Relaxed crystal structures

WMoO6 (Pm), relaxed in r2SCAN+D4:
{"group": "Pm", "cell": {"a": 3.837, "b": 3.7, "c": 7.241, "beta": 103.42}, "sites": [["Mo", "1a", 0.169, 0, 0.204], ["O", "1b", 0.0676, 0.5, 0.1259], ["O", "1a", 0.6053, 0, 0.1675], ["O", "1a", 0.2389, 0, 0.4392], ["W", "1b", 0.8687, 0.5, 0.7867], ["O", "1a", 0.9538, 0, 0.8594], ["O", "1b", 0.4186, 0.5, 0.8212], ["O", "1b", 0.7885, 0.5, 0.5475]]}

MoO3 (P21/m), relaxed in r2SCAN+D4:
{"group": "P2_1/m", "cell": {"a": 3.911, "b": 3.673, "c": 7.19, "beta": 103.42}, "sites": [["Mo", "2e", 0.1664, 0.25, 0.2079], ["O", "2e", 0.225, 0.25, 0.4452], ["O", "2e", 0.595, 0.25, 0.1766], ["O", "2e", 0.9442, 0.25, 0.8689]]}

La2MoO6 (I-42m), relaxed in r2SCAN+D4:
{"group": "I-42m", "cell": {"a": 4.275, "c": 16.187}, "sites": [["La", "4e", 0, 0, 0.3203], ["Mo", "2a", 0, 0, 0], ["O", "4d", 0, 0.5, 0.25], ["O", "8i", 0.2315, 0.2315, 0.0662]]}

AlMoO4 (C2/m), relaxed in r2SCAN+D4:
{"group": "C2/m", "cell": {"a": 9.07, "b": 5.702, "c": 4.54, "beta": 92.22}, "sites": [["Mo", "4g", 0, 0.2276, 0], ["Al", "4i", 0.2611, 0, 0.4888], ["O", "8j", 0.1501, 0.2461, 0.302], ["O", "4i", 0.1147, 0, 0.7785], ["O", "4i", 0.4023, 0, 0.1999]]}

GaMoO4 (C2/m), relaxed in r2SCAN+D4:
{"group": "C2/m", "cell": {"a": 9.22, "b": 5.819, "c": 4.617, "beta": 92.21}, "sites": [["Mo", "4g", 0, 0.2262, 0], ["Ga", "4i", 0.2648, 0, 0.4874], ["O", "8j", 0.1472, 0.2442, 0.2965], ["O", "4i", 0.1123, 0, 0.7847], ["O", "4i", 0.4067, 0, 0.1924]]}

AlMoO4 (C2/m), relaxed in LDA:
{"group": "C2/m", "cell": {"a": 9.015, "b": 5.662, "c": 4.512, "beta": 92.07}, "sites": [["Mo", "4g", 0, 0.2281, 0], ["Al", "4i", 0.2608, 0, 0.4888], ["O", "8j", 0.15, 0.2463, 0.3019], ["O", "4i", 0.1148, 0, 0.7781], ["O", "4i", 0.4023, 0, 0.1994]]}

ZnMoO4 (P2/c), relaxed in LDA:
{"group": "P2/c", "cell": {"a": 4.604, "b": 5.639, "c": 4.825, "beta": 90}, "sites": [["Zn", "2f", 0.5, 0.6815, 0.25], ["Mo", "2e", 0, 0.187, 0.25], ["O", "4g", 0.2187, 0.8946, 0.4352], ["O", "4g", 0.2588, 0.3786, 0.4051]]}
